Relaxed structures: P-6m2 WN(10-10) on I-4 InPS4(100)

6 cells of WN(10-10) on 1 of InPS4(100), with [1-210] along [010]; the film is strained by +4.6% and −0.9% in the plane and −1.1% along its normal. The learned potential PET-MAD placed the film on the substrate, for up to three pairs of terminations. DFT then relaxed up to 6 Å on each side of the interface, with the rest of the substrate held and the rest of the film rigid, and the same atoms of each slab alone.

The strained slab of P-6m2 WN(10-10) alone (30 N and 30 W atoms), relaxed in r2SCAN+rVV10:
60
Lattice="5.6373 0 0 0 9.0581 0 0 0 24" pbc="T T F"
N 0.099 0.974 6.824
N 2.917 0.974 6.824
N 0.099 3.993 6.824
N 2.917 3.993 6.824
N 0.099 7.013 6.824
N 2.917 7.013 6.824
W 1.508 2.483 7.528
W 4.327 2.483 7.528
W 1.508 5.502 7.528
W 4.327 5.502 7.528
W 1.508 8.522 7.528
W 4.327 8.522 7.528
N 1.508 0.978 9.177
N 4.327 0.978 9.177
N 1.508 3.997 9.177
N 4.327 3.997 9.177
N 1.508 7.016 9.177
N 4.327 7.016 9.177
W 0.099 2.486 9.931
W 2.918 2.486 9.931
W 0.099 5.506 9.931
W 2.918 5.506 9.931
W 0.099 8.525 9.931
W 2.918 8.525 9.931
N 0.1 0.973 11.565
N 2.919 0.973 11.565
N 0.1 3.992 11.565
N 2.919 3.992 11.565
N 0.1 7.011 11.565
N 2.919 7.011 11.565
W 1.509 2.481 12.378
W 4.328 2.481 12.378
W 1.509 5.5 12.378
W 4.328 5.5 12.378
W 1.509 8.52 12.378
W 4.328 8.52 12.378
N 1.508 0.977 13.99
N 4.327 0.977 13.99
N 1.508 3.996 13.99
N 4.327 3.996 13.99
N 1.508 7.016 13.99
N 4.327 7.016 13.99
W 0.095 2.479 14.831
W 2.914 2.479 14.831
W 0.095 5.498 14.831
W 2.914 5.498 14.831
W 0.095 8.517 14.831
W 2.914 8.517 14.831
N 0.1 0.974 16.478
N 2.918 0.974 16.478
N 0.1 3.993 16.478
N 2.918 3.993 16.478
N 0.1 7.013 16.478
N 2.918 7.013 16.478
W 1.509 2.482 17.148
W 4.327 2.482 17.148
W 1.509 5.501 17.148
W 4.327 5.501 17.148
W 1.509 8.521 17.148
W 4.327 8.521 17.148
